Relaxed surfaces of LiGaTiS4 (I-4)

Miller indices refer to the conventional cell with roughly a = 5.5 Å, c = 10.2 Å. A slab's termination, or an adsorbate's site, needn't be the most stable one. Unless it was free, the lattice is the bulk crystal's, which may come from another functional.

A (110) slab (8 Ga, 8 Li, 32 S and 8 Ti atoms), relaxed in r2SCAN with the first 20 atoms held:
56
Lattice="7.916 0 0 0 10.1368 0 0 0 30.532" pbc="T T F"
S 7.847 1.312 13.175
S 3.889 6.38 13.175
Ti 5.937 2.534 13.287
Ti 1.979 7.603 13.287
S 4.027 1.312 13.399
S 0.069 6.38 13.399
S 6.049 3.757 15.197
S 2.091 8.825 15.197
Li 0 0 15.266
Ga 3.958 0 15.266
S 1.867 3.757 15.335
Ga 0 5.068 15.266
Li 3.958 5.068 15.266
S 5.825 8.825 15.335
S 3.889 1.312 17.133
S 7.847 6.38 17.133
Ti 1.979 2.534 17.245
Ti 5.937 7.603 17.245
S 0.069 1.312 17.357
S 4.027 6.38 17.357
S 5.995 8.56 7.232
S 2.06 3.826 7.278
Li 5.973 0.396 8.57
Ga 1.982 5.343 8.871
S 3.84 1.206 9.15
Ti 2.088 2.432 9.081
Ti 6.066 7.519 9.059
S 0.104 1.358 9.409
S 0.101 6.406 9.385
S 4 6.366 9.424
S 2.09 3.958 10.901
S 6.026 8.966 10.896
Ga 0.009 0.03 11.243
Li 3.93 0.047 11.247
S 5.836 3.722 11.342
Ga 4.054 5.096 11.33
Li 7.841 5.084 11.38
S 1.872 8.848 11.414
S 2.086 3.779 19.119
Li 4.033 0.015 19.152
Ga 7.82 0.027 19.202
S 6.038 8.791 19.19
Li 0.028 5.116 19.285
Ga 3.949 5.099 19.289
S 5.848 3.898 19.636
S 1.868 9.027 19.631
S 3.857 1.338 21.147
S 7.874 1.298 21.108
S 3.854 6.426 21.123
S 0.118 6.274 21.383
Ti 5.808 2.451 21.473
Ti 1.87 7.501 21.451
Ga 1.976 0.275 21.661
Li 5.901 5.465 21.962
S 5.88 3.491 23.3
S 1.898 8.894 23.254

A (110) slab (4 Ga, 4 Li, 16 S and 4 Ti atoms), relaxed in r2SCAN with the first 14 atoms held:
28
Lattice="6.4307 0 0 -1.5586 6.239 0 0 0 28.7341" pbc="T T F"
S 2.321 0.841 11.308
Li 0 0 11.377
Ga 2.436 3.12 11.377
S 4.619 3.784 11.447
S 1.36 3.872 13.245
Ti -0.779 3.12 13.356
S 5.44 0.862 13.468
Ga 0 0 15.335
Li 2.436 3.12 15.335
S 4.757 3.96 15.266
S 2.183 0.664 15.405
S 5.354 0.753 17.203
Ti 3.215 0 17.314
S 1.445 3.981 17.426
S 4.586 3.997 6.734
S 2.12 0.606 7.524
Li 2.539 3.139 7.467
Ga 4.993 5.747 7.793
S 5.384 0.758 9.269
Ti 1.677 6.236 9.398
S 1.439 3.981 9.512
S 2.33 0.834 19.232
Ga 2.458 3.103 19.276
Li 6.381 0.139 19.371
S 4.599 3.893 19.408
Ti -0.76 3.137 21.246
S 1.372 3.791 21.165
S 5.422 1.047 21.466

A (100) slab (4 Ga, 4 Li, 16 S and 4 Ti atoms), relaxed in r2SCAN:
28
Lattice="5.5975 0 0 0 10.1368 0 0 0 25.955" pbc="T T F"
S 4.408 6.411 7.317
S 1.468 8.874 7.443
Ti 5.59 7.58 8.639
Li 3.028 5.319 8.879
Ga 2.481 9.653 9.202
S 1.52 1.315 10.136
S 4.299 8.878 10.116
S 1.289 6.381 10.159
S 4.251 3.735 10.308
Ga 0.06 5.074 11.519
Ti 2.816 2.528 11.59
Li 5.578 0.103 11.658
S 1.39 3.768 12.846
S 4.367 6.393 12.895
S 4.029 1.325 13.06
S 1.408 8.836 13.109
Li 2.819 5.171 14.297
Ga 2.738 0.005 14.436
Ti 5.58 7.597 14.365
S 4.145 8.804 15.647
S 1.509 1.312 15.796
S 4.097 3.81 15.839
S 1.278 6.383 15.819
Ga 0.317 4.585 16.753
Li 5.368 0.251 17.076
Ti 2.806 2.511 17.316
S 1.33 3.805 18.512
S 3.989 1.342 18.638

A (112) slab (4 Ga, 4 Li, 16 S and 4 Ti atoms), relaxed in r2SCAN with the first 10 atoms held:
28
Lattice="6.4307 0 0 0 7.916 0 0 0 27.1567" pbc="T T F"
Li 1.559 0 12.727
Ti 4.774 1.979 12.727
Ga 1.559 3.958 12.727
S 5.806 3.889 13.392
S 2.635 2.091 13.48
S 5.669 0.069 13.568
S 2.55 5.825 13.589
Ga 5.553 0 15.847
Li 5.553 3.958 15.847
Ti 2.338 5.937 15.847
S 1.786 5.47 7.509
Li 3.415 4.208 8.862
Ti 0.956 5.842 9.421
S 5.028 5.96 9.405
Ga 4.022 7.754 10.111
S 1.84 7.821 10.318
S 5.022 1.784 10.457
S 1.664 3.937 10.488
S 0.21 6.04 16.576
S 3.377 7.81 16.572
S 0.017 1.887 16.692
S 3.278 4.021 16.677
Ga 2.666 3.325 18.693
Li 2.813 0.065 18.986
Ti 6.152 1.949 18.989
S 0.772 3.928 19.559
S 0.592 0.167 19.777
S 3.976 2.008 19.854

A (100) slab (6 Ga, 6 Li, 24 S and 6 Ti atoms), relaxed in r2SCAN with the first 18 atoms held:
42
Lattice="5.5975 0 0 0 10.1368 0 0 0 31.5525" pbc="T T F"
S 1.369 3.757 12.849
S 4.326 6.38 12.947
S 4.07 1.312 13.008
S 1.429 8.825 13.106
Ga 2.799 0 14.377
Li 2.799 5.068 14.377
Ti 0 7.603 14.377
S 4.168 8.825 15.648
S 1.527 1.312 15.746
S 1.271 6.38 15.806
S 4.228 3.757 15.904
Li 0 0 17.176
Ti 2.799 2.534 17.176
Ga 0 5.068 17.176
S 1.369 3.757 18.447
S 4.326 6.38 18.545
S 4.07 1.312 18.605
S 1.429 8.825 18.703
S 4.388 6.411 7.324
S 1.455 8.864 7.45
Ti 5.575 7.572 8.65
Li 3.003 5.331 8.889
Ga 2.475 9.649 9.202
S 1.517 1.321 10.118
S 4.285 8.868 10.124
S 1.264 6.38 10.183
S 4.23 3.753 10.318
Li 0.011 0.074 11.632
Ti 2.801 2.534 11.584
Ga 0.024 5.094 11.559
Li 2.787 5.142 19.921
Ga 2.775 0.025 19.994
Ti 5.595 7.602 19.969
S 4.166 8.822 21.234
S 1.535 1.312 21.37
S 4.112 3.799 21.429
S 1.282 6.389 21.435
Ga 0.324 4.58 22.351
Li 5.393 0.263 22.663
Ti 2.821 2.504 22.903
S 1.344 3.795 24.103
S 4.008 1.343 24.228
